Relaxed structures: amorphous Si55H37C8 at 2.089 g/cm³

A learned potential made each cell by melting and quenching, and DFT then relaxed it at 0 K.

A cell of the glass, at a fixed density (C11H50Si74), relaxed in r2SCAN+rVV10:
135
Lattice="12.1579 0 0 0 12.1579 0 0 0 12.1579" pbc="T T T"
Si 11.896 3.108 0.04
Si 12.147 6.605 0.114
H 8.199 8.672 0.063
Si 3.728 7.263 0.156
Si 3.082 4.09 0.287
H 11.519 10.967 0.415
H 2.396 12.086 0.353
H 4.769 12.114 0.442
Si 3.565 0.805 0.493
C 12.04 11.894 0.624
Si 10.881 1.18 0.745
Si 10.682 4.855 0.83
Si 8.725 7.481 0.764
H 10.144 7.756 1.08
H 9.17 10.661 1.148
H 5.667 9.056 1.261
H 2.968 10.156 1.489
H 0.472 11.778 1.534
H 10.596 9.68 1.566
H 5.635 10.801 1.587
Si 1.317 3.504 1.701
H 0.615 9.265 1.882
C 6.034 9.845 1.917
H 7.12 9.882 1.881
Si 6.702 3.916 2.045
Si 0.724 7.784 2.023
C 9.792 10.29 1.967
Si 7.506 1.733 2.107
Si 4.394 3.973 2.268
H 6.162 6.927 2.259
Si 3.031 7.301 2.349
H 0.993 4.814 2.384
C 2.951 10.692 2.436
H 10.214 11.132 2.513
H 3.866 11.269 2.546
H 2.093 11.356 2.487
Si 3.718 1.763 2.611
H 9.188 9.688 2.647
Si 7.59 7.075 2.715
Si 9.848 1.793 2.785
H 3.767 8.428 2.948
H 5.694 9.64 2.933
Si 10.23 4.112 3.066
H 8.211 11.458 3.213
H 2.918 9.984 3.252
Si 1.52 1.819 3.372
H 10.058 7.577 3.411
Si 5.749 1.042 3.502
Si 8.093 4.981 3.593
Si 3.607 5.606 3.762
Si 11.463 7.259 3.811
H 11.182 9.904 3.88
H 1.419 10.22 4.17
Si 7.359 11.769 4.377
H 0.59 11.714 4.553
Si 11.675 5.092 4.668
Si 7.159 8.061 4.743
H 2.403 8.402 4.726
H 5.037 10.666 4.685
C 11.596 9.884 4.895
C 0.73 10.675 4.87
Si 10.306 1.014 5.014
Si 5.318 6.583 5.115
H 3.415 11.214 5.106
Si 6.089 2.442 5.288
Si 1.819 5.452 5.309
C 11.855 8.387 5.274
Si 1.507 2.863 5.443
Si 6.656 4.684 5.461
C 4.269 10.624 5.454
H 3.942 9.587 5.563
Si 8.146 1.385 5.73
Si 1.459 7.821 5.717
Si 8.046 10.08 5.877
H 1.214 10.688 5.853
Si 10.322 10.906 5.905
Si 11.859 1.944 6.549
Si 8.495 7.662 6.522
Si 10.772 7.74 6.627
Si 10.983 5.467 6.888
Si 4.912 1.525 7.092
Si 4.766 11.326 7.123
Si 4.379 6.864 7.175
Si 2.965 2.683 7.257
Si 3.044 4.976 7.32
Si 1.157 0.325 7.668
Si 7.018 4.449 7.782
Si 2.527 8.204 7.758
Si 7.008 10.858 7.789
Si 7.959 0.785 7.942
H 11.098 8.441 7.893
Si 11.278 11.23 8.122
Si 9.314 4.502 8.162
Si 10.728 2.687 8.457
Si 6.428 2.358 8.621
Si 3.385 10.21 8.605
Si 7.755 7.499 8.747
Si 0.029 5.702 8.93
Si 5.851 6.223 8.854
Si 9.895 0.658 9.107
Si 2.203 6.248 9.062
Si 1.896 2.059 9.24
H 5.464 9.02 9.154
Si 8.118 9.647 9.448
H 2.554 11.079 9.459
C 4.609 9.368 9.742
Si 10.503 9.657 9.704
Si 9.314 6.144 9.796
Si 0.176 3.519 9.909
Si 11.186 7.404 10.243
H 4.149 8.474 10.171
H 5.42 11.27 10.372
H 0.807 10.382 10.452
H 1.751 8.878 10.551
H 7.637 9.956 10.813
C 5.011 10.347 10.809
Si 5.925 2.487 10.871
Si 3.57 2.352 10.965
H 9.182 2.748 11.012
H 10.56 10.349 11.028
C 1.326 9.702 11.124
Si 9.278 1.263 11.25
Si 5.615 6.401 11.23
Si 2.106 5.961 11.388
H 6.602 7.507 11.416
H 4.14 10.634 11.396
H 5.76 9.952 11.495
H 2.117 10.248 11.631
Si 8.737 5.416 11.853
H 0.63 9.317 11.864
H 0.555 12.093 11.947
Si 6.664 4.456 11.961
Si 7.178 0.906 12.1
H 3.674 8.721 12.076
H 6.851 11.627 12.064

A cell of the glass, at a fixed density (C11H50Si75), relaxed in r2SCAN+rVV10:
136
Lattice="12.208 0 0 0 12.208 0 0 0 12.208" pbc="T T T"
Si 10.031 6.098 0.206
Si 9.022 10.257 0.328
Si 8.588 2.383 0.441
Si 2.452 3.646 0.436
Si 0.204 4.179 0.544
H 0.549 1.041 0.6
H 10.431 0.809 0.827
Si 2.163 7.124 0.86
Si 2.284 9.429 0.919
Si 6.164 8.215 1.002
Si 11.203 10.753 0.972
Si 4.872 11.647 1.245
C 3.393 0.553 1.322
H 5.169 2.867 1.439
H 2.506 12.13 1.388
Si 6.6 6.035 1.502
H 6.109 0.207 1.578
C 11.008 0.31 1.615
C 0.159 0.985 1.62
H 8.308 2.728 1.862
H 2.784 3.73 1.899
Si 4.499 9.497 1.854
H 0.123 1.998 2.014
Si 7.781 9.428 2.139
H 11.551 9.821 2.091
H 0.871 0.428 2.222
H 3.415 1.194 2.204
Si 8.881 6.224 2.222
C 12.057 4.315 2.409
H 8.509 0.526 2.713
H 11.236 3.667 2.728
H 11.793 5.348 2.651
H 7.111 10.646 2.657
Si 5.17 3.183 2.894
H 0.745 4.06 2.982
Si 2.903 6.642 3.04
Si 9.933 0.494 3.136
Si 4.999 5.471 3.174
Si 1.847 9.87 3.208
H 6.503 2.772 3.399
H 1.997 11.341 3.368
H 1.847 1.507 3.557
H 4.132 2.377 3.569
Si 8.866 8.037 3.682
H 10.224 1.803 3.785
H 10.114 10.371 3.752
H 3.794 0.211 3.866
Si 3.777 8.698 3.854
H 0.167 1.817 4.03
Si 9.428 5.099 4.161
H 9.484 3.619 4.277
C 10.188 11.308 4.318
H 7.456 11.658 4.349
C 1.165 1.593 4.402
H 4.9 11.203 4.521
H 2.557 3.909 4.676
H 11.232 11.35 4.655
C 4.42 12.167 4.718
H 5.202 0.716 4.822
C 5.737 6.006 4.843
H 1.121 0.627 4.907
H 7.241 1.486 4.932
Si 7.634 6.404 4.948
Si 1.349 6.745 4.863
H 7.586 9.981 4.88
Si 0.703 9.024 4.971
H 11.423 9.019 5.009
C 7.784 11.017 5.168
Si 11.335 5.902 5.385
Si 1.773 2.956 5.508
H 7.349 3.152 5.493
C 9.247 11.242 5.518
H 4.736 3.491 5.589
Si 4.858 7.552 5.573
C 7.652 2.125 5.716
H 8.74 2.075 5.662
H 7.128 11.23 6.017
Si 4.935 4.858 6.15
H 9.339 12.157 6.116
H 9.59 10.425 6.161
H 11.426 0.606 6.276
Si 3.468 12.06 6.328
Si 0.085 4.139 6.529
Si 1.569 10.577 6.544
Si 2.982 6.323 6.567
H 10.621 8.609 7.03
H 5.467 1.813 7.237
Si 2.894 1.95 7.276
Si 7.825 6.423 7.272
Si 11.127 7.249 7.303
H 6.738 9.383 7.304
Si 12.103 11.984 7.307
Si 6.971 1.623 7.384
Si 6.177 8.035 7.443
H 4.582 9.635 7.419
H 8.765 9.15 7.539
H 0.345 7.398 7.709
Si 4.766 11.049 7.89
Si 6.388 4.803 8.029
Si 11.561 2.844 8.239
Si 1.555 4.953 8.179
Si 9.572 1.673 8.336
Si 6.974 11.721 8.329
Si 1.056 1.323 8.642
Si 8.732 10.184 8.595
Si 9.626 6.179 8.715
Si 2.682 7.54 8.692
Si 1.708 9.597 8.671
Si 3.359 3.641 8.888
Si 7.724 3.13 9.042
Si 10.85 11.019 9.028
Si 4.898 7.6 9.314
H 4.825 2.248 9.406
Si 10.008 3.989 9.496
Si 3.318 10.981 9.688
Si 4.973 5.366 9.944
Si 12.02 9.24 9.989
H 2.713 3.075 10.113
Si 1.394 6.153 10.119
Si 10.144 0.609 10.313
Si 6.523 0.054 10.519
Si 1.828 0.297 10.594
Si 8.27 9.118 10.615
Si 8.668 6.85 10.726
Si 5.201 1.909 10.824
H 11.278 1.28 11.028
Si 6.001 8.783 10.991
Si 7.008 3.248 11.251
Si 4.945 10.78 11.294
Si 6.772 5.506 11.443
Si 3.156 5.57 11.538
Si 0.767 10.606 11.648
Si 8.424 0.197 11.823
Si 10.295 3.792 11.823
Si 3.205 1.586 11.979
Si 0.144 6.409 12.063

A cell of the glass, at a fixed density (C11H50Si74), relaxed in r2SCAN+rVV10:
135
Lattice="12.1579 0 0 0 12.1579 0 0 0 12.1579" pbc="T T T"
Si 7.621 0.65 0.17
Si 5.073 7.236 0.449
Si 11.501 8.17 0.446
Si 1.178 9.581 0.648
Si 1.553 4.845 0.768
Si 1.835 0.725 0.913
Si 6.786 2.689 0.916
Si 11.698 5.927 1.054
Si 7.737 10.616 1.144
Si 4.154 0.906 1.203
Si 0.824 2.738 1.448
Si 8.825 3.607 1.382
Si 3.121 8.481 1.354
Si 6.55 8.631 1.608
Si 4.754 3.147 1.939
Si 8.376 7.232 1.942
Si 10.64 11.979 2.021
Si 4.778 5.569 2.125
Si 2.612 6.318 2.202
Si 0.724 11.322 2.226
Si 10.257 8.463 2.368
Si 9.82 1.926 2.619
Si 9.227 10.413 2.888
Si 8.741 5.236 3.011
Si 11.076 5.304 3.307
H 0.948 8.515 3.328
Si 3.675 9.895 3.326
Si 4.415 0.116 3.383
Si 11.723 3.029 3.369
H 1.808 6.178 3.451
H 11.008 7.923 3.537
H 1.279 11.181 3.584
Si 5.695 8.822 3.744
Si 7.973 1.933 4.117
Si 4.079 2.411 4.056
Si 5.434 6.545 4.194
Si 7.445 10.233 4.329
Si 6.553 0.133 4.404
Si 1.756 9.063 4.447
H 8.449 7.942 4.48
Si 7.173 5.17 4.645
H 1.158 0.479 4.791
H 11.556 0.55 4.903
C 0.384 2.506 5.002
H 2.022 4.664 5.024
H 3.138 6.291 4.965
H 11.889 10.395 4.963
Si 6.121 3.128 5.057
Si 2.124 3.197 5.147
H 2.21 7.893 5.212
C 0.326 0.999 5.274
C 4.098 6.28 5.483
H 10.115 9.392 5.506
C 0.529 9.935 5.549
Si 11.585 5.765 5.551
H 0.723 6.439 5.828
Si 8.97 8.491 5.767
Si 9.184 2.814 5.927
H 4.208 5.266 5.882
H 3.004 11.528 6.01
Si 11.409 3.501 6.156
H 4.192 8.323 6.199
H 0.083 9.143 6.157
H 0.944 10.681 6.221
H 0.385 0.779 6.345
H 4.459 10.535 6.278
H 9.944 12.018 6.31
Si 8.261 4.892 6.627
C 4.098 7.31 6.593
H 4.063 1.468 6.667
C 3.513 10.865 6.71
Si 6.817 12.055 6.731
Si 9.824 6.64 6.798
H 2.895 9.997 6.931
Si 8.971 0.75 7.009
Si 7.413 9.783 6.967
Si 3.048 2.472 7.131
H 6.186 8.964 7.057
H 3.161 7.265 7.153
H 4.918 7.153 7.292
Si 6.462 3.683 7.388
H 11.141 10.719 7.381
H 3.715 11.404 7.635
H 6.583 6.817 7.831
H 1.59 5.443 7.894
H 3.811 5.412 8.105
H 1.367 7.184 8.076
H 1.198 0.137 8.176
Si 4.335 4.044 8.23
H 11.964 8.5 8.213
H 8.092 9.853 8.306
H 1.065 9.728 8.392
C 11.19 10.495 8.446
Si 11.111 3.277 8.493
C 1.282 6.226 8.594
H 3.565 8.513 8.665
C 0.068 9.427 8.728
Si 6.021 0.6 8.811
Si 1.942 1.268 8.787
H 0.22 6.067 8.813
H 10.19 10.175 8.753
Si 9.527 7.041 9.03
H 11.404 11.434 8.965
Si 9.455 1.673 9.064
Si 7.165 7.171 9.147
H 4.658 9.831 9.127
Si 7.264 2.522 9.206
H 6.736 8.552 9.508
C 3.836 9.197 9.465
H 8.465 4.37 9.562
Si 9.873 4.875 9.652
H 3.135 6.531 9.69
H 2.974 9.811 9.728
H 0.142 9.184 9.794
Si 3.953 0.926 9.898
C 2.106 6.205 9.874
Si 0.669 2.836 9.969
H 1.294 11.391 10.028
H 4.155 8.631 10.34
Si 4.114 3.239 10.417
H 1.69 6.912 10.606
Si 6.866 11.454 10.568
Si 2.159 4.511 10.732
Si 6.273 3.685 11.027
Si 6.415 6.039 11.022
Si 9.794 8.178 10.98
Si 9.721 1.221 11.325
Si 8.792 10.2 11.252
Si 0.887 11.428 11.446
Si 4.727 11.65 11.601
Si 11.436 2.678 11.853
H 3.885 10.447 11.889
Si 10.712 11.427 11.874
Si 10.162 4.694 11.958
Si 8.504 6.517 11.959

A cell of the glass, at a fixed density (C10H50Si74), relaxed in r2SCAN+rVV10:
134
Lattice="12.1363 0 0 0 12.1363 0 0 0 12.1363" pbc="T T T"
H 8.786 2.215 0.028
C 10.032 4.49 0.04
H 8.458 11.384 0.021
H 12.039 0.071 0.051
H 10.576 7.748 0.145
C 11.115 8.661 0.407
H 10.399 9.485 0.383
Si 5.91 1.05 0.472
Si 5.574 8.564 0.597
Si 2.142 11.815 0.634
Si 4.791 3.033 0.778
H 10.529 11.624 0.77
H 9.848 4.552 1.108
H 11.491 2.062 1.176
Si 2.532 3.081 1.214
Si 0.955 6.173 1.279
H 9.255 6.472 1.364
H 11.445 8.556 1.445
H 7.966 4.128 1.509
Si 6.131 6.534 1.495
H 8.538 10.436 1.555
H 11.67 5.994 1.654
H 9.912 1.588 1.802
Si 2.3 7.954 1.953
C 10.938 1.824 2.088
Si 8.272 7.181 2.213
Si 2.752 10.213 2.151
Si 2.406 1.171 2.42
Si 5.066 9.991 2.437
H 11.381 0.913 2.504
Si 8.783 9.327 2.523
Si 6.009 12.124 2.535
Si 2.438 4.927 2.585
H 10.43 3.842 2.744
H 8.341 2.168 2.833
Si 7.623 3.456 2.774
H 10.824 10.559 2.943
Si 5.372 3.348 2.969
Si 4.663 5.561 2.977
C 11.021 2.975 3.064
H 12.058 3.342 3.081
H 0.211 6.867 3.364
H 9.143 0.263 3.49
Si 4.428 1.334 3.587
Si 11.609 9.887 4.032
Si 7.784 12.101 4.027
Si 1.681 10.705 4.127
Si 11.328 7.561 4.176
Si 9.161 6.66 4.269
Si 1.381 0.817 4.466
Si 2.612 7.422 4.475
Si 5.667 9.101 4.542
Si 7.818 9.872 4.511
Si 7.973 4.73 4.628
Si 1.828 5.221 4.817
Si 4.884 6.926 4.834
Si 10.697 2.747 4.915
Si 11.575 0.753 5.702
Si 11.915 4.561 5.707
Si 4.938 1.593 5.786
Si 2.333 9.357 5.835
Si 7.276 1.271 5.86
Si 8.699 3.072 5.987
Si 6.179 5.382 6.012
Si 10.992 10.656 6.151
Si 11.372 6.718 6.322
Si 4.507 9.921 6.434
Si 9.145 7.344 6.502
Si 8.925 9.636 6.471
Si 1.389 1.552 6.701
Si 4.771 3.662 6.824
Si 2.788 4.851 6.95
Si 0.632 9.695 7.423
Si 4.708 12.064 7.367
Si 0.831 3.648 7.543
H 7.946 10.056 7.495
Si 7.664 6.044 7.722
Si 6.917 0.463 8.025
H 10.217 1.48 7.953
Si 0.547 7.457 8.049
Si 8.775 3.946 8.14
Si 2.8 6.876 8.158
Si 2.682 0.525 8.327
Si 4.505 8.503 8.313
H 7.698 11.507 8.632
H 10.038 11.974 8.59
C 10.44 0.827 8.798
H 11.52 0.777 8.941
Si 11.065 4.092 8.905
Si 5.143 3.257 9.079
H 9.925 8.452 9.082
H 10.721 10.046 9.11
Si 6.275 7.18 9.213
H 8.95 9.932 9.193
Si 1.583 10.844 9.202
Si 7.291 2.413 9.287
C 9.882 9.463 9.486
H 9.984 1.232 9.697
Si 11.698 6.179 9.734
Si 3.363 1.972 10.01
Si 5.115 5.35 9.994
H 11.036 3.203 10.086
H 6.976 9.792 10.123
Si 3.377 9.656 10.156
H 0.556 11.288 10.162
H 9.042 5.007 10.316
Si 3.098 6.325 10.431
H 10.557 6.826 10.425
H 8.982 11.567 10.474
H 11.971 9.1 10.599
H 9.924 9.416 10.567
H 4.289 10.987 10.6
Si 7.034 8.556 10.935
H 7.277 11.34 10.859
H 0.393 2.18 11.133
Si 1.6 3.044 11.228
Si 1.184 5.349 11.211
H 10.901 11.278 11.198
C 8.203 11.807 11.184
Si 7.791 1.468 11.367
C 8.838 4.96 11.386
H 8.415 8.296 11.406
Si 4.03 0.29 11.547
H 7.979 4.289 11.514
H 0.841 8.087 11.606
C 0.146 8.93 11.629
H 10.495 0.797 11.706
H 8.527 5.964 11.68
H 10.314 3.465 11.939
Si 3.481 8.091 11.933
H 10.894 5.126 11.977
H 0.71 9.807 11.962
C 10.986 12.009 11.995
Si 5.632 4.968 12.109

A cell of the glass, at a fixed density (C11H50Si74), relaxed in r2SCAN+rVV10:
135
Lattice="12.1579 0 0 0 12.1579 0 0 0 12.1579" pbc="T T T"
Si 3.368 0.549 0.088
Si 2.86 2.879 0.131
Si 6.302 4.122 0.169
H 9.429 3.667 0.257
H 10.192 11.737 0.272
H 9.599 1.25 0.354
H 8.807 8.612 0.486
H 7.042 11.444 0.595
Si 10.588 5.752 0.732
Si 6.688 6.396 0.693
H 5.964 9.603 0.826
Si 7.031 0.698 1.034
Si 1.402 9.96 1.004
H 4.489 10.555 1.034
H 4.402 8.782 1.051
C 5.002 9.646 1.353
Si 11.501 9.062 1.52
H 10.433 10.087 1.472
Si 2.519 6.427 1.614
H 5.725 0.96 1.697
Si 0.395 5.404 1.982
Si 8.65 6.098 2.04
H 8.082 0.857 2.067
Si 4.823 6.11 2.141
Si 0.522 1.235 2.227
H 8.363 2.956 2.333
Si 5.362 3.832 2.27
H 8.431 9.235 2.274
Si 3.264 2.968 2.426
Si 2.92 0.597 2.524
H 9.775 0.095 2.942
Si 0.314 3.4 2.968
H 8.838 7.185 3.03
Si 2.121 10.64 3.07
Si 5.367 9.632 3.184
C 8.588 9.748 3.219
H 8.111 10.727 3.188
Si 8.502 4.08 3.303
H 6.371 8.577 3.373
H 9.652 9.881 3.392
Si 11.078 0.256 3.636
Si 2.095 7.503 3.613
H 5.892 10.964 3.604
Si 11.975 8.303 3.665
H 8.169 9.159 4.028
Si 11.669 6.014 4.135
Si 10.609 3.848 4.322
Si 6.355 4.158 4.336
Si 3.408 9.222 4.337
Si 0.149 10.54 4.303
Si 2.186 3.599 4.356
Si 5.196 6.257 4.478
Si 3.795 0.87 4.932
Si 2.91 5.777 5.117
H 8.386 1.523 5.189
H 8.966 10.893 5.186
H 8.306 6.25 5.322
Si 11.309 1.815 5.383
H 9.569 7.498 5.355
Si 1.547 1.463 5.486
H 7.03 8.599 5.453
H 7.254 10.924 5.541
H 10.552 9.426 5.666
Si 5.236 2.6 5.753
C 9.084 6.712 5.931
C 8.248 11.078 5.986
Si 0.736 5.999 6.085
Si 5.929 7.867 6.126
H 9.814 5.962 6.232
Si 1.162 11.338 6.215
Si 8.355 0.725 6.459
H 7.492 4.361 6.504
Si 2.511 9.452 6.533
H 8.641 7.143 6.827
H 7.978 9.168 6.908
Si 4.544 11.781 6.872
Si 10.293 9.659 7.113
Si 3.789 3.719 7.224
C 8.478 10.112 7.155
Si 6.268 1.183 7.338
Si 1.64 2.841 7.282
Si 3.92 6.009 7.352
Si 1.068 7.799 7.441
Si 4.666 9.467 7.417
Si 10.447 1.136 7.461
H 10.718 4.061 7.471
C 7.345 4.731 7.519
Si 12.152 4.433 7.6
Si 6.236 6.248 7.758
H 8.331 4.986 7.922
Si 11.706 11.345 7.861
H 6.943 3.912 8.129
H 10.481 6.675 8.389
Si 11.129 8.017 8.436
H 6.936 10.98 8.421
C 7.944 10.561 8.501
H 10.431 2.12 8.577
Si 3.039 11.961 8.77
Si 2.382 6.504 9.048
H 8.577 11.299 9.009
H 7.853 9.687 9.151
Si 2.194 1.893 9.276
Si 4.247 3.019 9.393
H 7.865 6.766 9.401
C 6.78 6.621 9.512
Si 1.144 10.691 9.488
Si 5.92 1.425 9.643
H 9.462 3.907 9.755
Si 0.682 4.948 9.763
Si 4.781 9.475 9.878
H 6.679 5.616 9.951
Si 2.509 8.708 10.004
H 9.886 5.592 10.063
H 9.303 8.516 10.316
Si 11.009 9.257 10.413
C 9.426 4.704 10.505
H 11.898 5.862 10.478
Si 4.651 11.784 10.461
H 8.376 4.939 10.68
H 9.938 0.496 10.93
H 8.642 2.321 10.914
Si 6.214 7.802 10.862
Si 0.967 2.876 10.961
Si 3.804 6.694 11.165
Si 4.256 4.38 11.25
Si 8.257 9.048 11.339
H 8.291 10.527 11.302
Si 7.256 2.186 11.386
H 10.976 3.681 11.623
Si 1.367 11.647 11.605
C 10.094 4.297 11.811
Si 11.575 7.586 11.91
C 10.257 0.571 11.972
Si 12.024 1.126 12.14
Si 1.774 7.917 12.095

A cell of the glass, at a fixed density (C11H50Si75), relaxed in r2SCAN+rVV10:
136
Lattice="12.208 0 0 0 12.208 0 0 0 12.208" pbc="T T T"
H 10.932 7.928 0.013
H 1.178 0.543 0.17
Si 7.945 5.542 0.21
H 3.703 10.001 0.451
H 5.657 11.394 0.494
H 2.564 7.89 0.622
H 7.321 8.647 0.694
Si 6.419 3.834 0.842
H 2.004 10.359 0.836
Si 4.053 4.254 0.945
Si 1.037 1.727 1.055
C 3.011 10.287 1.24
Si 11.825 5.133 1.345
Si 9.331 2.293 1.474
Si 9.605 4.574 1.526
Si 7.695 7.457 1.488
C 9.728 11.012 1.45
H 0.254 8.449 1.63
H 7.787 11.947 1.631
H 5.606 0.689 1.69
H 3.308 11.251 1.663
H 10.317 11.897 1.715
H 10.269 10.156 1.874
H 0.126 11.089 1.861
H 3.018 9.528 2.022
H 7.788 10.219 1.959
Si 2.974 2.468 2.097
C 8.364 11.135 2.079
Si 11.802 7.335 2.349
H 5.626 10.21 2.285
Si 11.399 1.745 2.457
Si 4.872 1.41 2.762
Si 4.351 5.542 2.842
Si 9.509 7.606 2.95
C 0.376 10.956 2.91
H 1.438 11.182 3.036
Si 6.003 7.176 3.103
H 8.441 11.342 3.147
Si 12.196 3.765 3.206
H 0.226 9.912 3.194
Si 5.731 3.605 3.284
H 7.129 1.168 3.49
Si 8.3 2.099 3.503
Si 5.599 9.417 3.533
Si 9.362 5.419 3.678
Si 2.097 3.319 4.067
Si 11.742 12.133 4.113
Si 2.512 5.634 4.301
H 2.439 9.803 4.274
H 10.166 10.268 4.307
Si 0.57 6.971 4.443
Si 4.468 0.122 4.681
Si 7.783 4.077 4.749
Si 9.301 9.125 4.7
Si 11.357 5.154 4.802
Si 3.813 10.097 4.754
Si 9.673 0.936 4.875
H 3.021 0.647 5.052
Si 0.794 1.646 5.148
Si 6.699 6.157 5.09
Si 7.219 10.04 5.103
Si 5.036 3.11 5.545
Si 7.926 12.097 5.986
Si 12.135 10.671 6.124
H 1.399 11.022 6.243
Si 5.918 1.051 6.264
Si 11.074 2.032 6.342
Si 3.054 5.999 6.494
Si 0.477 8.31 6.476
Si 2.299 0.712 6.603
Si 5.177 5.134 6.571
Si 10.739 4.505 6.886
Si 7.544 7.206 6.923
Si 9.474 8.493 6.922
Si 8.504 3.877 7.038
Si 4.116 9.653 6.999
Si 3.356 2.66 7.102
Si 6.395 9.204 7.125
Si 11.052 6.983 7.53
Si 2.578 8.017 7.509
Si 11.175 0.052 7.633
Si 2.09 4.421 7.88
Si 3.444 11.563 8.137
Si 8.909 11.999 8.108
Si 4.798 1.261 8.294
H 1.45 1.521 8.37
Si 8.272 2.034 8.479
Si 7.633 5.521 8.515
Si 8.22 9.808 8.457
Si 12.132 4.308 8.738
Si 5.63 4.483 8.828
H 0.955 9.979 9.105
Si 0.448 0.787 9.275
H 5.634 7.853 9.419
Si 3.525 5.12 9.538
Si 6.293 2.413 9.637
Si 11.137 6.19 9.707
Si 3.209 7.41 9.686
Si 1.748 11.104 9.665
H 7.906 7.8 9.815
H 6.186 10.552 9.787
C 8.318 8.791 10.026
C 4.887 8.077 10.187
Si 11.671 2.655 10.29
Si 9.338 2.902 10.337
Si 9.045 5.259 10.331
H 9.358 8.66 10.334
H 3.637 0.789 10.443
H 11.965 8.988 10.369
H 4.866 9.145 10.366
H 11.037 11.043 10.449
H 4.667 11.177 10.413
H 6.099 12.199 10.392
C 5.748 11.181 10.566
H 7.745 9.218 10.847
H 2.206 10.725 11.018
H 5.193 7.568 11.11
Si 11.969 7.74 11.167
C 3.702 1.22 11.441
H 3.064 2.104 11.46
C 11.042 11.229 11.528
H 4.734 1.506 11.643
Si 2.53 4.928 11.583
H 11.263 0.08 11.699
Si 1.955 7.197 11.666
H 8.947 11.549 11.719
H 7.307 0.752 11.927
Si 7.721 2.175 11.914
H 9.419 9.865 11.893
Si 0.651 3.663 12.021
H 11.862 10.648 11.964
C 6.088 10.722 11.958
H 7.162 10.712 12.117
C 9.707 10.883 12.149
H 3.37 0.486 12.17
H 5.715 9.718 12.167
